Relaxed point defects in LuNb11O29 (P1)

Each is one defect in a periodic cell, named by the atoms that it adds and removes. Nearby atoms may have rearranged, and its site needn't be the most stable one. Unless it was free, the lattice is the bulk crystal's, which may come from another functional.

One O vacancy (Lu3Nb33O86, charge +2), loosely relaxed in r2SCAN:
122
Lattice="2.0903 11.34 0.0003 -9.2098 7.5588 -0.081 3.8508 -2.663 14.5332" pbc="T T T"
O -4.292 4.721 0.897
O -3.522 8.45 0.872
O -5.513 10.787 0.888
O -2.838 12.232 0.899
O -2.777 2.47 0.989
O -2.055 6.235 1.02
O -6.279 7.044 0.991
O -1.343 10.018 1.011
Nb -7.773 11.198 1.008
O -4.887 14.56 1.002
O 0.374 7.73 1.087
O 1.07 11.559 1.081
Nb -5.3 8.801 1.214
O -0.35 3.967 1.26
Nb -4.615 12.568 1.266
Nb -3.997 16.376 1.279
O -6.22 16.778 1.282
Nb -2.368 4.336 1.463
Nb -8.432 7.422 1.457
Nb -1.545 8.107 1.462
O -7.6 9.333 1.454
Nb -0.867 11.886 1.455
O -6.94 12.883 1.456
Nb -7.03 14.962 1.463
O -5.347 8.851 3.028
O -4.66 12.54 3.067
O -3.992 16.368 3.079
O -2.407 4.351 3.222
O -1.572 8.12 3.228
O -0.883 11.918 3.222
O 0.784 -0.165 3.31
O 2.19 7.422 3.316
O -0.249 3.96 4.946
O -6.212 7.007 5.037
O -5.612 10.798 5
O 1.612 1.676 5.139
O -2.641 2.486 5.133
O -1.929 6.257 5.129
O -3.571 8.46 5.135
Nb -5.358 8.79 5.119
O -1.28 10.05 5.115
O -4.815 14.551 5.053
O -4.214 4.692 5.22
O 2.306 5.401 5.157
O -2.874 12.234 5.171
Nb -4.662 12.576 5.213
Nb -3.923 16.345 5.234
O 0.372 7.774 5.292
O 3.046 9.199 5.253
O 1.054 11.509 5.275
Nb -2.161 4.436 5.376
Nb -1.54 8.237 5.397
Nb -0.847 12.01 5.395
Nb 0.78 -0.16 5.482
Nb 2.181 7.404 5.489
Nb 1.483 3.621 5.575
O -5.568 8.891 7.016
O -4.876 12.576 7.087
O -4.142 16.384 7.094
O 0.904 -0.125 7.289
O 1.36 3.65 7.346
O -2.076 4.348 7.256
O 2.297 7.323 7.3
O -1.607 8.183 7.276
O -0.895 11.951 7.275
O -4.266 4.664 8.95
Nb -5.401 8.796 8.912
O -3.62 8.466 8.988
O -2.91 12.226 9.012
Nb -4.686 12.569 9.034
Nb -3.959 16.345 9.037
O -6.206 6.988 9.096
O -5.549 10.781 9.107
O -4.803 14.548 9.136
O 1.617 1.646 9.215
Nb -2.247 4.462 9.187
Nb -1.598 8.253 9.203
O 3.028 9.197 9.198
Nb -0.882 12.026 9.196
O 2.314 5.404 9.278
Nb 0.759 -0.169 9.398
O -1.946 6.264 9.441
Nb 2.143 7.402 9.399
O 0.312 7.764 9.377
O 1.016 11.522 9.369
Nb 1.461 3.609 9.512
O -0.372 3.984 9.539
O -1.248 10.045 9.467
O -0.541 13.823 9.452
O -5.448 8.829 11.022
O -4.657 12.536 11.137
O -3.924 16.379 11.122
O 1.018 -0.182 11.218
O -2.839 4.456 11.225
O 2.443 7.386 11.205
O -2.158 8.232 11.238
O -1.413 12.01 11.241
O 1.743 3.508 11.312
Nb 3.556 1.312 12.869
Nb -2.538 4.373 12.989
Nb 4.428 5.03 13.026
O 0.074 7.798 12.951
Nb -1.7 8.138 12.971
Nb 5.125 8.843 13.015
Nb -1.126 11.935 13.009
O -0.731 4.109 13.118
Lu 2.089 7.429 13.242
Lu 2.679 11.203 13.247
O 0.664 11.573 13.165
O 3.113 -0.534 13.306
Lu 1.262 3.706 13.326
O 4.53 6.983 13.286
O 3.816 3.17 13.354
O 1.708 1.64 13.61
O 2.499 5.392 13.629
O 3.196 9.188 13.623
O -0.78 13.829 13.642
O -2.163 6.296 13.675
O -3.824 8.515 13.658
O -1.468 10.011 13.673
O -4.444 4.803 13.75
O -3.065 12.222 13.755

One Lu vacancy (Lu2Nb33O87, charge -3), loosely relaxed in r2SCAN:
122
Lattice="2.0903 11.34 0.0003 -9.2098 7.5588 -0.081 3.8508 -2.663 14.5332" pbc="T T T"
O -2.797 2.447 0.953
O -4.275 4.644 0.977
O -6.22 7.01 0.959
O -3.567 8.513 0.97
O -1.401 10.052 0.953
O -5.548 10.797 0.981
O 1.051 11.532 1.022
O -2.893 12.258 0.99
O -4.852 14.572 0.977
O -0.341 3.931 1.095
O 0.369 7.79 1.083
Nb -6.048 5.022 1.278
O -2.064 6.239 1.256
Nb -5.357 8.811 1.284
O -7.572 9.193 1.276
Nb -4.68 12.59 1.289
O -6.914 13 1.258
O -6.176 16.781 1.28
Nb -2.293 4.354 1.4
Nb -8.436 7.412 1.376
Nb -1.617 8.076 1.366
Nb -7.741 11.185 1.401
Nb -0.898 11.889 1.398
Nb -7.046 14.981 1.387
O -5.417 8.808 3.102
O -4.747 12.598 3.098
O -4.023 16.379 3.099
O -2.294 4.224 3.194
O -1.546 8.226 3.169
O -0.865 11.91 3.189
O 0.757 -0.146 3.262
O 1.52 3.615 3.277
O 2.204 7.413 3.274
O -1.993 6.271 5.023
O -6.245 7.002 5.07
O -3.586 8.454 5.147
O -1.312 10.054 5.108
O -5.538 10.78 5.093
O -2.89 12.242 5.128
O -4.838 14.565 5.076
O 1.629 1.633 5.213
O -2.712 2.492 5.161
O -0.351 3.971 5.222
O -4.272 4.695 5.156
O 2.331 5.425 5.215
O 0.341 7.752 5.234
Nb -5.384 8.795 5.248
O 3.019 9.205 5.203
O 1.029 11.538 5.239
Nb -3.975 16.358 5.228
Nb -1.571 8.223 5.294
Nb -4.687 12.58 5.252
Nb 0.759 -0.157 5.423
Nb -2.243 4.45 5.363
Nb 2.161 7.403 5.421
Nb -0.879 12.007 5.35
Nb 1.468 3.619 5.473
O -5.527 8.815 7.116
O -4.818 12.614 7.117
O -4.133 16.391 7.105
O 0.845 -0.174 7.246
O -2.26 4.424 7.243
O 2.258 7.394 7.244
O -1.612 8.172 7.218
O -0.935 11.905 7.245
O 1.543 3.608 7.267
O -4.282 4.675 9.007
O -3.614 8.471 9.031
O -2.924 12.214 9.044
O -6.215 6.989 9.127
Nb -1.595 8.242 9.139
Nb -5.401 8.793 9.109
O -5.534 10.776 9.111
Nb -4.702 12.576 9.112
O -4.818 14.556 9.124
Nb -3.963 16.348 9.074
O 1.624 1.618 9.211
Nb -2.231 4.463 9.233
O 2.327 5.432 9.21
O 3.023 9.197 9.174
Nb -0.901 12.013 9.177
O 0.309 7.761 9.298
O 1.003 11.541 9.317
Nb 0.752 -0.164 9.365
O -0.381 3.982 9.394
O -1.966 6.291 9.399
Nb 2.146 7.402 9.359
O -1.259 10.04 9.445
O -0.585 13.82 9.35
Nb 1.488 3.611 9.542
O -5.436 8.844 11.127
O -4.754 12.565 11.129
O -3.96 16.356 11.108
O 0.95 -0.221 11.177
O -2.669 4.409 11.214
O 2.352 7.397 11.172
O -2.072 8.204 11.222
O -1.372 12.035 11.231
O 1.746 3.569 11.265
Nb -2.252 4.326 13.023
Nb -1.801 8.147 13.01
Nb 5.123 8.828 13.038
Nb -1.098 11.937 13.021
Nb 3.643 1.34 13.071
O -0.543 4.005 13.095
Nb 4.317 5.013 13.072
O 0.023 7.891 13.125
O 0.699 11.542 13.12
Lu 0.673 -0.039 13.244
Lu 2.034 7.369 13.238
O 3.067 -0.573 13.276
O 4.457 7.003 13.277
O 4.137 3.15 13.444
O 3.115 9.2 13.59
O 1.838 1.696 13.685
O -4.446 4.724 13.691
O 2.496 5.326 13.688
O -2.054 6.251 13.672
O -3.771 8.398 13.721
O -1.489 10.052 13.653
O -3.035 12.404 13.723
O -0.666 13.797 13.683

One Lu vacancy (Lu2Nb33O87, charge -2, atomic moments summing to 0.8 μB), loosely relaxed in r2SCAN:
122
Lattice="2.0903 11.34 0.0003 -9.2098 7.5588 -0.081 3.8508 -2.663 14.5332" pbc="T T T"
O -2.757 2.439 0.941
O -1.388 10.05 0.941
O -4.243 4.624 1.034
O -6.234 7.012 1.009
O -3.556 8.464 0.955
O -5.518 10.78 0.965
O 1.068 11.524 0.99
O -2.872 12.266 0.985
O -4.835 14.574 0.972
O -0.302 3.915 1.062
O 0.389 7.79 1.06
O -7.534 9.176 1.248
O -6.883 12.991 1.243
Nb -6.021 5.024 1.288
O -2.007 6.229 1.25
Nb -5.336 8.796 1.314
Nb -4.66 12.587 1.299
O -6.16 16.782 1.282
Nb -2.255 4.352 1.386
Nb -8.427 7.404 1.406
Nb -1.595 8.08 1.368
Nb -7.707 11.175 1.398
Nb -0.878 11.889 1.397
Nb -7.026 14.977 1.387
O -5.377 8.819 3.116
O -4.731 12.587 3.099
O -4.025 16.372 3.096
O -2.24 4.213 3.181
O -1.54 8.245 3.165
O -0.839 11.903 3.185
O 0.725 -0.124 3.277
O 1.531 3.598 3.27
O 2.204 7.409 3.269
O -1.995 6.282 4.988
O -2.717 2.505 5.127
O -4.269 4.707 5.142
O -6.244 7.007 5.066
O -1.307 10.067 5.117
O -5.538 10.783 5.106
O -2.888 12.246 5.126
O -4.836 14.569 5.077
O 1.636 1.635 5.221
O -0.343 3.984 5.214
O 2.336 5.427 5.214
O 0.343 7.756 5.229
O -3.583 8.461 5.163
O 3.019 9.212 5.202
Nb -3.973 16.363 5.227
Nb -2.23 4.464 5.296
Nb -1.566 8.24 5.291
Nb -5.381 8.799 5.276
O 1.031 11.549 5.27
Nb -0.875 12.026 5.345
Nb -4.684 12.584 5.263
Nb 0.762 -0.152 5.449
Nb 2.161 7.407 5.426
Nb 1.476 3.622 5.485
O -5.533 8.819 7.137
O -4.817 12.613 7.126
O -4.138 16.399 7.102
O -2.263 4.424 7.206
O 2.255 7.396 7.247
O -1.616 8.157 7.207
O -0.938 11.969 7.244
O 0.857 -0.167 7.265
O 1.52 3.612 7.276
O -4.3 4.679 9.007
Nb -2.241 4.471 9.134
O -6.223 6.997 9.147
Nb -1.597 8.251 9.122
O -3.621 8.481 9.05
Nb -5.406 8.801 9.128
O -5.557 10.784 9.139
O -2.933 12.23 9.063
Nb -4.712 12.581 9.117
O -4.828 14.561 9.131
Nb -3.981 16.356 9.061
O 1.614 1.628 9.249
O 2.315 5.436 9.218
O 3.012 9.204 9.171
Nb -0.904 12.039 9.167
O 0.301 7.766 9.305
O 0.996 11.565 9.322
Nb 0.741 -0.156 9.38
O -0.404 3.989 9.391
O -1.981 6.293 9.375
Nb 2.137 7.407 9.361
O -1.267 10.057 9.382
O -0.607 13.85 9.41
Nb 1.466 3.622 9.562
O -5.437 8.853 11.147
O -4.768 12.565 11.142
O -3.989 16.357 11.113
O 0.938 -0.242 11.192
O -2.727 4.513 11.202
O 2.352 7.407 11.174
O -2.042 8.231 11.21
O -1.371 11.99 11.223
O 1.662 3.618 11.297
Nb -2.508 4.408 12.988
Nb -1.784 8.159 12.992
Nb 5.073 8.837 13.026
Nb -1.114 11.907 13.008
Nb 3.67 1.338 13.087
Nb 4.32 5.009 13.078
O 0.03 7.87 13.139
Lu 0.667 -0.015 13.246
O -0.835 3.536 13.208
Lu 2.041 7.362 13.234
O 0.698 11.616 13.157
O 3.096 -0.581 13.288
O 4.465 6.999 13.289
O 4.197 3.137 13.461
O -1.962 6.179 13.607
O 3.109 9.208 13.563
O -1.472 10.042 13.632
O 1.86 1.702 13.681
O -4.441 4.692 13.673
O 2.496 5.312 13.669
O -3.729 8.346 13.704
O -3 12.431 13.713
O -0.7 13.833 13.669

One Nb vacancy (Lu3Nb32O87, charge -5), loosely relaxed in r2SCAN:
122
Lattice="2.0903 11.34 0.0003 -9.2098 7.5588 -0.081 3.8508 -2.663 14.5332" pbc="T T T"
O -0.361 3.995 0.886
O -2.058 6.248 0.941
O -6.174 6.98 0.935
O -5.295 10.756 0.88
O -4.763 14.596 0.91
O -2.728 2.464 0.979
O -4.236 4.67 0.981
O 0.334 7.759 0.982
O -1.403 10.032 0.968
O 1.029 11.528 1.026
O -2.896 12.354 1.011
O -3.642 8.428 1.071
O -6.148 16.767 1.244
Nb -6.017 5.027 1.269
O -7.528 9.068 1.288
O -6.759 13.122 1.308
Nb -2.161 4.329 1.387
Nb -8.46 7.427 1.425
Nb -1.747 8.112 1.395
Nb -5.545 8.9 1.428
Nb -1.008 11.925 1.411
Nb -4.836 12.574 1.359
Nb -7.077 14.983 1.42
O -4.024 16.38 3.11
O -2.196 4.347 3.201
O -1.58 8.113 3.191
O -5.443 8.847 3.217
O -0.909 11.908 3.206
O -4.708 12.571 3.175
O 0.726 -0.206 3.323
O 1.582 3.582 3.328
O 2.102 7.521 3.318
O -2.728 2.49 5.095
Nb 1.485 3.618 5.069
O -4.279 4.688 5.125
O -2.011 6.278 5.116
O -6.233 6.988 5.142
O -1.287 10.055 5.09
O -4.832 14.571 5.083
O 2.348 5.463 5.231
O -3.586 8.472 5.199
O 3.033 9.201 5.238
O -5.507 10.789 5.189
O -2.889 12.229 5.218
Nb -3.972 16.357 5.176
O 1.651 1.596 5.294
O -0.38 3.974 5.308
Nb -2.225 4.437 5.314
O 0.311 7.744 5.32
Nb -1.612 8.232 5.329
O 1.032 11.565 5.278
Nb -4.689 12.58 5.271
Nb 0.768 -0.163 5.434
Nb 2.14 7.408 5.419
Nb -5.402 8.804 5.435
Nb -0.872 12.007 5.352
O -4.106 16.358 7.116
O 1.619 3.613 7.239
O -2.405 4.376 7.232
O -1.665 8.198 7.242
O -5.48 8.779 7.244
O -4.809 12.679 7.158
O 0.813 -0.221 7.274
O 2.289 7.432 7.254
O -0.914 11.955 7.262
O -2.928 12.205 9.042
Nb -4.02 16.352 9.027
Nb 1.416 3.604 9.107
O -4.328 4.662 9.08
O -5.506 10.771 9.149
Nb -4.717 12.563 9.102
O 1.626 1.596 9.217
O -0.44 3.947 9.217
Nb -2.309 4.446 9.151
O 2.331 5.439 9.159
O -6.233 6.978 9.182
Nb -1.631 8.233 9.169
O -3.625 8.458 9.175
O 3.01 9.188 9.18
Nb -0.919 12.011 9.197
O -4.829 14.554 9.185
Nb 2.123 7.383 9.325
O 0.291 7.731 9.262
O 0.996 11.563 9.342
Nb 0.74 -0.174 9.36
O -1.965 6.257 9.378
Nb -5.418 8.794 9.42
O -1.235 10.036 9.415
O -0.595 13.818 9.443
O 1.654 3.661 11.018
O 2.344 7.402 11.149
O 0.933 -0.284 11.179
O -2.726 4.449 11.238
O -1.911 8.178 11.232
O -1.418 11.991 11.242
O -4.661 12.597 11.172
O -3.979 16.366 11.164
O -5.482 8.81 11.28
Lu 1.412 3.636 13.037
Nb -2.407 4.377 13.024
Nb -1.668 8.123 13.035
O 0.763 11.624 12.974
Nb -1.037 11.916 13.022
O -0.616 4.019 13.073
Nb 4.433 5.047 13.093
O 0.141 7.829 13.113
Nb 5.141 8.841 13.064
O 3.776 3.21 13.246
Lu 2.127 7.431 13.207
Lu 2.758 11.231 13.237
O 3.076 -0.554 13.284
O 4.465 6.999 13.268
Nb 3.816 1.255 13.46
O -3.614 8.504 13.521
O 1.669 1.656 13.614
O 2.446 5.399 13.619
O -2.074 6.248 13.599
O 3.166 9.199 13.643
O -1.368 10.047 13.614
O -0.681 13.814 13.623
O -4.424 4.703 13.686
O -3.026 12.311 13.697

One Nb vacancy (Lu3Nb32O87, charge -4, atomic moments summing to 0.8 μB), loosely relaxed in r2SCAN:
122
Lattice="2.0903 11.34 0.0003 -9.2098 7.5588 -0.081 3.8508 -2.663 14.5332" pbc="T T T"
O -0.354 4.013 0.905
O -2.074 6.245 0.942
O -6.172 6.976 0.928
O -5.269 10.751 0.863
O -4.767 14.588 0.899
O -2.708 2.46 0.99
O -4.247 4.649 0.99
O 0.329 7.741 0.988
O -1.416 10.032 0.961
O 1.025 11.517 1.046
O -2.88 12.381 0.962
O -3.638 8.415 1.071
O -6.152 16.754 1.234
Nb -6.026 5.023 1.265
O -7.53 9.061 1.294
Nb -4.804 12.565 1.349
Nb -2.166 4.324 1.397
Nb -8.454 7.416 1.423
Nb -1.733 8.119 1.407
Nb -5.529 8.892 1.424
Nb -0.996 11.918 1.421
O -6.746 13.106 1.357
Nb -7.073 14.972 1.413
O -4.048 16.382 3.111
O -2.191 4.371 3.213
O -1.569 8.122 3.199
O -5.431 8.839 3.211
O -0.953 11.916 3.213
O -4.654 12.547 3.172
O 0.754 -0.236 3.321
O 2.095 7.536 3.315
O -7.465 10.966 3.29
O -2.673 2.503 5.077
O -4.29 4.69 5.125
O 2.299 5.43 5.131
O -2.005 6.296 5.133
O -6.254 6.991 5.141
O -1.287 10.083 5.095
O -4.863 14.574 5.066
O 1.647 1.64 5.21
O -3.591 8.468 5.189
O -5.464 10.795 5.242
O 1.039 11.569 5.243
Nb -4 16.361 5.163
Nb 1.46 3.654 5.33
O -0.358 4.037 5.303
Nb -2.275 4.475 5.31
O 0.301 7.765 5.338
Nb -1.629 8.273 5.341
O 3.006 9.21 5.281
O -2.869 12.282 5.281
Nb -4.671 12.582 5.255
Nb 0.77 -0.144 5.426
Nb 2.12 7.427 5.398
Nb -5.405 8.813 5.429
Nb -0.855 12.035 5.368
O -4.876 12.706 7.145
O -4.114 16.35 7.107
O 1.656 3.523 7.23
O -2.396 4.363 7.225
O 2.297 7.338 7.23
O -1.682 8.234 7.248
O -5.506 8.764 7.233
O 0.819 -0.139 7.266
O -0.86 11.978 7.273
O -2.927 12.221 8.981
Nb -4.024 16.347 9.018
Nb -2.321 4.46 9.148
O -4.323 4.666 9.059
O 2.299 5.416 9.149
O 2.986 9.188 9.133
Nb -4.717 12.564 9.077
Nb 1.42 3.611 9.218
O -0.415 3.955 9.181
O -6.244 6.971 9.18
O 0.285 7.752 9.234
Nb -1.649 8.255 9.179
O -3.635 8.45 9.156
O -5.516 10.77 9.16
Nb -0.92 12.028 9.213
O -4.84 14.555 9.185
O 1.621 1.608 9.251
Nb 2.106 7.389 9.306
Nb 0.733 -0.177 9.372
O -1.938 6.256 9.358
Nb -5.429 8.786 9.431
O -1.234 10.048 9.422
O 0.993 11.561 9.371
O -0.565 13.826 9.468
O 1.615 3.639 11.063
O 2.326 7.368 11.126
O -4.666 12.585 11.149
O -3.973 16.364 11.149
O 0.946 -0.303 11.184
O -2.716 4.465 11.227
O -1.938 8.18 11.228
O -1.477 12.003 11.236
O -5.464 8.803 11.28
O 0.762 11.639 12.884
Nb -2.409 4.376 13.018
Nb -1.667 8.12 13.028
Nb 5.144 8.842 13.049
Nb -1.041 11.914 13.007
Lu 1.406 3.63 13.112
O -0.619 4 13.067
Nb 4.431 5.038 13.072
O 0.142 7.828 13.083
O 3.76 3.201 13.229
O 4.463 6.994 13.244
Lu 2.133 7.43 13.195
Lu 2.747 11.227 13.249
O 3.092 -0.554 13.286
Nb 3.828 1.247 13.48
O 1.669 1.643 13.641
O 2.449 5.398 13.616
O -2.074 6.244 13.588
O -3.604 8.511 13.561
O 3.176 9.197 13.632
O -1.359 10.049 13.609
O -0.684 13.807 13.622
O -4.428 4.695 13.684
O -3.043 12.292 13.699

One interstitial Lu atom (Lu4Nb33O87, charge +3), loosely relaxed in r2SCAN:
124
Lattice="2.0903 11.34 0.0003 -9.2098 7.5588 -0.081 3.8508 -2.663 14.5332" pbc="T T T"
O -4.242 4.667 0.905
O -3.54 8.464 0.884
O -5.504 10.78 0.92
O -2.837 12.239 0.864
O -4.807 14.56 0.94
O -2.768 2.446 1.035
O -6.223 7.001 0.965
O -1.383 10.022 1.011
O -0.333 3.938 1.124
O -2.072 6.24 1.058
O 0.382 7.774 1.088
O 1.076 11.511 1.058
Nb -5.325 8.787 1.207
Nb -4.614 12.572 1.222
Nb -6.02 5.016 1.308
O -7.553 9.201 1.295
O -6.853 12.979 1.315
O -6.143 16.753 1.309
Nb -1.552 8.097 1.447
Nb -0.841 11.867 1.439
Nb -2.269 4.314 1.48
Nb -8.407 7.403 1.461
Nb -7.723 11.184 1.478
Nb -7.018 14.958 1.47
O -5.36 8.822 3.043
O -4.659 12.567 3.058
O -3.936 16.344 3.111
O -1.563 8.14 3.233
O -0.866 11.861 3.226
O 0.775 -0.151 3.325
O 1.53 3.612 3.342
O -2.295 4.328 3.256
O 2.184 7.404 3.337
O -6.212 6.991 5.049
O -2.665 2.489 5.116
O -1.971 6.252 5.112
Nb -5.337 8.777 5.063
O -5.49 10.769 5.094
Nb -4.637 12.569 5.075
O -4.816 14.555 5.065
O 1.672 1.63 5.249
O -3.562 8.435 5.163
O -1.295 10.04 5.191
O -2.858 12.245 5.169
O -0.317 3.957 5.302
O -4.247 4.668 5.266
O 2.365 5.408 5.252
O 0.371 7.751 5.305
Nb -1.515 8.218 5.332
O 3.045 9.193 5.271
O 1.066 11.526 5.306
Nb -0.811 12.019 5.32
Nb -3.944 16.343 5.258
Nb -2.213 4.451 5.405
Nb 0.805 -0.168 5.503
Nb 1.497 3.609 5.518
Nb 2.197 7.387 5.503
O -5.531 8.771 7.048
O -4.816 12.66 7.056
O -4.174 16.404 7.14
O 0.895 -0.151 7.327
O 1.603 3.598 7.343
O -2.225 4.358 7.322
O 2.276 7.357 7.331
O -1.617 8.046 7.27
O -0.897 11.981 7.266
Nb -5.485 8.78 8.871
Nb -4.774 12.656 8.877
O -4.29 4.685 8.996
Nb -1.61 8.069 9.121
O -3.614 8.682 9.061
Nb -0.897 11.945 9.117
O -2.991 12.074 9.062
Nb -3.971 16.367 9.073
O 1.653 1.653 9.242
Nb -2.307 4.344 9.225
O 2.344 5.416 9.243
O -6.207 7.002 9.218
O -5.439 10.77 9.188
O -4.811 14.57 9.209
O 3.003 9.214 9.269
Nb 0.732 -0.155 9.429
Nb 2.131 7.442 9.422
O 0.29 7.821 9.419
O -1.399 10.033 9.426
O 0.972 11.509 9.403
Nb 1.445 3.639 9.456
O -0.39 3.993 9.464
O -2.039 6.266 9.526
O -0.644 13.782 9.506
Lu -3.339 10.39 10.581
O -3.944 16.352 11.134
O 0.991 -0.127 11.226
O -2.842 4.425 11.245
O 2.378 7.3 11.217
O -5.12 9.019 11.204
O -4.518 12.291 11.206
O 1.732 3.575 11.253
O -2.265 8.497 11.297
O -1.659 11.779 11.298
O 0.005 7.798 12.908
O 0.711 11.591 12.91
Nb -2.492 4.346 13.007
Nb -1.77 8.139 13.039
Nb 5.131 8.823 13.034
Nb -1.065 11.932 13.038
Nb 3.729 1.275 13.087
O -0.693 4.048 13.082
Nb 4.425 5.034 13.091
O 3.07 -0.559 13.215
O 4.457 6.978 13.218
Lu 1.322 3.654 13.304
Lu 2.023 7.436 13.269
Lu 2.724 11.222 13.289
O 3.768 3.21 13.427
O -2.124 6.261 13.639
O 3.177 9.179 13.644
O -0.732 13.795 13.628
O 1.77 1.62 13.68
O -4.446 4.722 13.731
O 2.461 5.403 13.673
O -1.391 10.024 13.686
O -3.745 8.526 13.76
O -3.054 12.253 13.759

One interstitial Nb atom (Lu3Nb34O87, charge +5), loosely relaxed in r2SCAN:
124
Lattice="2.0903 11.34 0.0003 -9.2098 7.5588 -0.081 3.8508 -2.663 14.5332" pbc="T T T"
O -4.246 4.66 0.894
O -6.212 7.014 0.912
O -3.543 8.504 0.882
O -2.885 12.248 0.865
O -4.829 14.57 0.939
O -2.806 2.467 0.966
O -0.342 3.926 1.024
O -2.056 6.241 1.032
O 0.361 7.792 1.038
O -1.398 10.04 0.996
O -5.529 10.794 0.968
O 1.066 11.54 1.054
O -6.146 16.771 1.205
Nb -6.027 5.025 1.298
Nb -5.329 8.803 1.322
O -7.531 9.193 1.251
Nb -4.659 12.591 1.306
O -6.903 13.006 1.319
Nb -8.421 7.41 1.39
Nb -7.044 14.985 1.411
Nb -2.268 4.313 1.455
Nb -1.585 8.12 1.474
Nb -7.738 11.188 1.459
Nb -0.89 11.898 1.453
O -5.338 8.786 3.131
O -4.668 12.593 3.123
O -4.002 16.377 3.098
O -2.255 4.3 3.233
O -1.623 8.129 3.245
O -0.917 11.964 3.237
O 0.818 -0.19 3.28
O 1.47 3.596 3.316
O 2.194 7.487 3.295
O -4.252 4.676 5.126
O -6.254 6.996 5.107
O -1.318 10.056 5.069
O -5.543 10.781 5.137
O -4.867 14.574 5.105
O 1.616 1.63 5.245
O 2.31 5.433 5.227
O -1.979 6.301 5.18
O 0.327 7.76 5.217
O 1.025 11.521 5.181
Nb -4.689 12.585 5.232
Nb -3.95 16.349 5.238
O -2.684 2.477 5.259
O -0.351 3.976 5.285
O -3.585 8.456 5.315
Nb -5.386 8.786 5.262
O 2.998 9.208 5.337
O -2.89 12.248 5.277
Nb 0.725 -0.152 5.35
Nb -2.244 4.489 5.363
Nb 2.116 7.402 5.373
Nb -1.583 8.281 5.416
Nb -0.893 12.021 5.392
Nb 1.453 3.618 5.516
O -4.018 16.369 7.132
O -5.611 8.789 7.169
O -4.886 12.673 7.154
O 0.678 -0.041 7.294
O 1.569 3.608 7.34
O -2.269 4.4 7.289
O 2.053 7.34 7.303
O -0.803 11.72 7.334
O -1.428 8.349 7.361
O 3.131 9.186 8.944
O -3.51 8.68 8.984
O -2.88 12.029 8.985
Nb -4.636 12.54 9.041
O -4.222 4.665 9.071
Nb -5.335 8.832 9.066
O -5.541 10.789 9.145
Nb -3.915 16.35 9.068
Nb 0.869 -0.175 9.167
Nb -2.231 4.378 9.167
O -6.217 7.01 9.205
Nb 2.27 7.398 9.192
Nb -1.614 8.152 9.227
Nb -0.897 11.94 9.199
O -4.819 14.555 9.205
O -1.787 6.298 9.346
O -0.421 13.717 9.325
O 1.617 1.603 9.385
O -0.349 3.994 9.42
O 2.333 5.472 9.384
Nb 1.479 3.629 9.454
O 0.431 8.066 9.514
O 1.006 11.231 9.515
O -0.963 9.954 10.092
Nb 0.86 9.613 11.027
O 2.219 8.033 11.146
O -5.334 8.812 11.131
O 2.681 10.581 11.136
O -4.649 12.565 11.122
O -3.93 16.355 11.123
O -2.731 4.444 11.203
O 1.707 3.582 11.25
O -2.373 8.081 11.272
O -1.596 12.226 11.258
O 0.079 8.391 12.453
O 0.567 11.051 12.455
Nb 3.693 1.28 13.027
Nb -2.451 4.375 12.982
Nb 4.381 5.055 13.012
Nb -1.889 8.178 12.982
Nb 5.097 8.834 13.013
Nb -1.186 11.947 12.967
O -0.679 4.033 13.072
O 2.948 -0.549 13.163
O 4.348 7.026 13.174
Lu 1.988 7.472 13.247
Lu 2.682 11.216 13.228
O 3.755 3.219 13.296
Lu 1.329 3.666 13.309
O 1.73 1.617 13.585
O 2.434 5.438 13.578
O -1.925 6.314 13.589
O -0.574 13.704 13.572
O -4.435 4.732 13.675
O -3.764 8.483 13.7
O 3.126 9.198 13.674
O -1.513 10.052 13.682
O -3.062 12.313 13.694
